Relaxed structures: Fm-3m YP(100) on Fm-3m SrO(100)

4 cells of YP(100) on 5 of SrO(100), with [01-1] along [01-3]; the film is strained by +1.5% and +1.5% in the plane and −0.1% along its normal. The learned potential PET-MAD placed the film on the substrate, for up to three pairs of terminations. DFT then relaxed up to 6 Å on each side of the interface, with the rest of the substrate held and the rest of the film rigid, and the same atoms of each slab alone.

The interface (35 O, 20 P, 35 Sr and 20 Y atoms), relaxed in r2SCAN+rVV10:
110
Lattice="3.6408 7.2816 0 -7.2816 3.6408 0 0 0 43.2" pbc="T T F"
Sr 0 0 6.57
O -1.821 1.816 6.641
Sr -3.641 3.641 6.57
Sr 0 3.641 6.57
O -5.462 5.457 6.641
O -1.822 5.457 6.641
O 1.819 5.457 6.641
Sr -3.641 7.282 6.57
Sr 0 7.282 6.57
O -1.822 9.098 6.641
O -0.001 0.001 9.121
Sr -1.82 1.822 9.12
O -3.642 3.642 9.121
O -0.001 3.642 9.121
Sr -5.461 5.463 9.12
Sr -1.82 5.463 9.12
Sr 1.821 5.463 9.12
O -3.642 7.283 9.121
O -0.001 7.283 9.121
Sr -1.82 9.104 9.12
Sr 0 0 11.701
O -1.82 1.82 11.701
Sr -3.641 3.641 11.701
Sr 0 3.641 11.701
O -5.461 5.461 11.701
O -1.82 5.461 11.701
O 1.82 5.461 11.701
Sr -3.641 7.282 11.701
Sr 0 7.282 11.701
O -1.82 9.102 11.701
O 0 0 14.276
Sr -1.82 1.82 14.276
O -3.641 3.641 14.276
O 0 3.641 14.276
Sr -5.461 5.461 14.276
Sr -1.82 5.461 14.276
Sr 1.82 5.461 14.276
O -3.641 7.282 14.276
O 0 7.282 14.276
Sr -1.82 9.102 14.276
Sr 0 0 16.85
O -1.82 1.82 16.85
Sr -3.641 3.641 16.85
Sr 0 3.641 16.85
O -5.461 5.461 16.85
O -1.82 5.461 16.85
O 1.82 5.461 16.85
Sr -3.641 7.282 16.85
Sr 0 7.282 16.85
O -1.82 9.102 16.85
Sr -1.825 1.796 19.426
O 0 3.639 19.446
Sr -5.436 5.458 19.423
Sr -1.842 5.465 19.425
Sr 1.824 5.486 19.423
Sr -1.818 9.103 19.353
O -7.224 3.617 19.456
O -3.664 3.586 19.454
O -3.614 7.34 19.456
O -0.056 7.307 19.455
O -1.796 1.76 21.849
O -1.874 5.442 21.846
O -5.396 5.49 21.842
O 1.799 5.52 21.841
Sr 0.003 3.634 21.921
Sr 0.019 0.093 22.061
Sr -3.545 3.628 22.066
Sr -0.018 7.184 22.068
Sr -3.732 7.307 22.06
O -1.817 9.121 22.757
Y -1.816 9.138 24.92
P -2.706 2.826 25.255
P -6.415 4.615 25.251
P -0.854 6.397 25.256
P -4.564 8.187 25.253
Y -3.637 5.503 25.45
Y 1.827 7.333 25.45
Y 0.007 3.689 25.538
Y -2.768 2.77 28.125
Y -6.359 4.554 28.124
Y -0.911 6.46 28.125
Y -4.502 8.244 28.124
P -1.815 9.148 28.121
P 0.006 3.687 28.198
P -3.635 5.507 28.152
P 1.827 7.328 28.152
P -2.725 2.777 30.968
Y 0.006 3.687 30.968
P -6.366 4.597 30.968
Y -3.635 5.508 30.968
P -0.905 6.418 30.968
Y 1.826 7.328 30.968
P -4.546 8.238 30.968
Y -1.815 9.148 30.968
Y -2.724 2.78 33.807
P 0.003 3.691 33.778
Y -6.364 4.6 33.807
P -3.638 5.511 33.778
Y -0.903 6.421 33.807
P 1.823 7.332 33.778
Y -4.544 8.241 33.807
P -1.818 9.152 33.778
Y 0.006 3.692 36.52
Y -3.634 5.512 36.52
Y 1.827 7.332 36.52
Y -1.814 9.153 36.52
P -2.724 2.781 36.64
P -6.364 4.602 36.64
P -0.903 6.422 36.64
P -4.544 8.243 36.64

The strained slab of Fm-3m YP(100) alone (20 P and 20 Y atoms), relaxed in r2SCAN+rVV10:
40
Lattice="3.6408 7.2816 0 -7.2816 3.6408 0 0 0 25.6" pbc="T T F"
P -2.723 2.779 7.128
P -6.364 4.6 7.128
P -0.903 6.42 7.128
P -4.544 8.241 7.128
Y 0.007 3.689 7.248
Y -3.634 5.51 7.248
Y 1.827 7.33 7.248
Y -1.813 9.151 7.248
Y -2.724 2.777 9.96
P 0.004 3.689 9.989
Y -6.365 4.597 9.96
P -3.637 5.51 9.989
Y -0.904 6.418 9.96
P 1.824 7.33 9.989
Y -4.545 8.238 9.96
P -1.817 9.15 9.989
P -2.723 2.775 12.801
Y 0.007 3.685 12.801
P -6.364 4.596 12.801
Y -3.633 5.506 12.801
P -0.903 6.416 12.801
Y 1.828 7.326 12.801
P -4.544 8.236 12.801
Y -1.813 9.147 12.801
Y -2.722 2.778 15.639
P 0.005 3.689 15.611
Y -6.362 4.598 15.639
P -3.636 5.51 15.611
Y -0.901 6.419 15.639
P 1.825 7.33 15.611
Y -4.542 8.239 15.639
P -1.816 9.15 15.611
Y 0.008 3.69 18.352
Y -3.632 5.51 18.352
Y 1.829 7.331 18.352
Y -1.812 9.151 18.352
P -2.722 2.78 18.473
P -6.362 4.6 18.473
P -0.901 6.421 18.473
P -4.542 8.241 18.473
